Relaxed crystal structures

Nb9VO25 (I-4), relaxed in r2SCAN+rVV10:
{"group": "I-4", "cell": {"a": 15.74, "c": 3.814}, "sites": [["Nb", "2a", 0, 0, 0], ["Nb", "8g", 0.1061, 0.2186, 0.0012], ["Nb", "8g", 0.116, 0.6747, 0.9913], ["V", "2c", 0, 0.5, 0.25], ["O", "2b", 0, 0, 0.5], ["O", "8g", 0.0113, 0.7195, 0.9927], ["O", "8g", 0.0512, 0.1163, 0.002], ["O", "8g", 0.0535, 0.4259, 0.491], ["O", "8g", 0.1123, 0.2515, 0.4989], ["O", "8g", 0.147, 0.658, 0.5001], ["O", "8g", 0.1765, 0.7825, 0.0067]]}

Nb9O21(AsO4) (C2), relaxed in r2SCAN+rVV10:
{"group": "C2", "cell": {"a": 22.19, "b": 3.823, "c": 15.69, "beta": 135}, "sites": [["Nb", "2a", 0, 0, 0], ["Nb", "4c", 0.1069, 0.9597, 0.3254], ["Nb", "4c", 0.1154, 0.9675, 0.7886], ["Nb", "4c", 0.1733, 0.4509, 0.5579], ["Nb", "4c", 0.2185, 0.9581, 0.1116], ["As", "2b", 0, 0.7092, 0.5], ["O", "2a", 0, 0.4723, 0], ["O", "4c", 0.0108, 0.9657, 0.7291], ["O", "4c", 0.0505, 0.4719, 0.4755], ["O", "4c", 0.0506, 0.9623, 0.1672], ["O", "4c", 0.075, 0.9464, 0.6255], ["O", "4c", 0.1125, 0.4626, 0.3638], ["O", "4c", 0.1166, 0.9639, 0.066], ["O", "4c", 0.1465, 0.456, 0.8039], ["O", "4c", 0.1574, 0.9625, 0.5109], ["O", "4c", 0.1756, 0.9481, 0.9574], ["O", "4c", 0.2182, 0.97, 0.3938], ["O", "4c", 0.2184, 0.4525, 0.7076], ["O", "4c", 0.2487, 0.9559, 0.8613]]}

NbO(AsO4) (P4/n), relaxed in r2SCAN+rVV10:
{"group": "P4/n", "origin": 2, "cell": {"a": 6.518, "c": 4.046}, "sites": [["Nb", "2c", 0.25, 0.25, 0.2961], ["As", "2a", 0.25, 0.75, 0], ["O", "2c", 0.25, 0.25, 0.7337], ["O", "8g", 0.0471, 0.6894, 0.7647]]}

UTiNb2O10 (Fddd), relaxed in r2SCAN+rVV10:
{"group": "Fddd", "origin": 2, "cell": {"a": 7.261, "b": 12.459, "c": 16.569}, "sites": [["U", "8a", 0.125, 0.125, 0.125], ["Ti", "8b", 0.125, 0.125, 0.625], ["Nb", "16g", 0.125, 0.125, 0.3996], ["O", "16f", 0.125, 0.3268, 0.125], ["O", "16g", 0.125, 0.125, 0.0171], ["O", "16g", 0.125, 0.125, 0.5072], ["O", "32h", 0.0749, 0.274, 0.8765]]}

TaNb3V4O20 (Pm), relaxed in r2SCAN+rVV10:
{"group": "Pm", "cell": {"a": 6.958, "b": 5.546, "c": 11.879, "beta": 90.08}, "sites": [["Ta", "1a", -0.0006, 0, 0.0011], ["Nb", "1a", 0.1831, 0, 0.501], ["Nb", "1b", 0.4967, 0.5, 0.3837], ["Nb", "1b", 0.6847, 0.5, 0.8842], ["V", "1a", 0.3682, 0, 0.788], ["V", "1a", 0.8098, 0, 0.2874], ["V", "1b", 0.3107, 0.5, 0.0965], ["V", "1b", 0.8688, 0.5, 0.5968], ["O", "1a", 0.0175, 0, 0.3644], ["O", "1a", 0.1577, 0, 0.8631], ["O", "1a", 0.3148, 0, 0.6456], ["O", "1a", 0.8666, 0, 0.146], ["O", "1b", 0.3641, 0.5, 0.2379], ["O", "1b", 0.519, 0.5, 0.0218], ["O", "1b", 0.6602, 0.5, 0.52], ["O", "1b", 0.8119, 0.5, 0.7382], ["O", "2c", 0.1828, 0.2494, 0.0647], ["O", "2c", 0.339, 0.2501, 0.4417], ["O", "2c", 0.4947, 0.2494, 0.8199], ["O", "2c", 0.6816, 0.2497, 0.3181], ["O", "2c", 0.8389, 0.2501, 0.9425], ["O", "2c", 0.9966, 0.2505, 0.566]]}

Nb9O21(AsO4) (I-4), relaxed in r2SCAN+rVV10:
{"group": "I-4", "cell": {"a": 15.705, "c": 3.815}, "sites": [["Nb", "2a", 0, 0, 0], ["Nb", "8g", 0.1071, 0.2185, -0.0013], ["Nb", "8g", 0.1151, 0.6734, 0.9923], ["As", "2c", 0, 0.5, 0.25], ["O", "2b", 0, 0, 0.5], ["O", "8g", 0.0106, 0.7185, 0.9938], ["O", "8g", 0.0508, 0.1167, 0.0006], ["O", "8g", 0.0507, 0.4251, 0.4875], ["O", "8g", 0.1127, 0.2515, 0.4965], ["O", "8g", 0.1465, 0.6575, 0.5034], ["O", "8g", 0.1755, 0.7818, 0.0109]]}
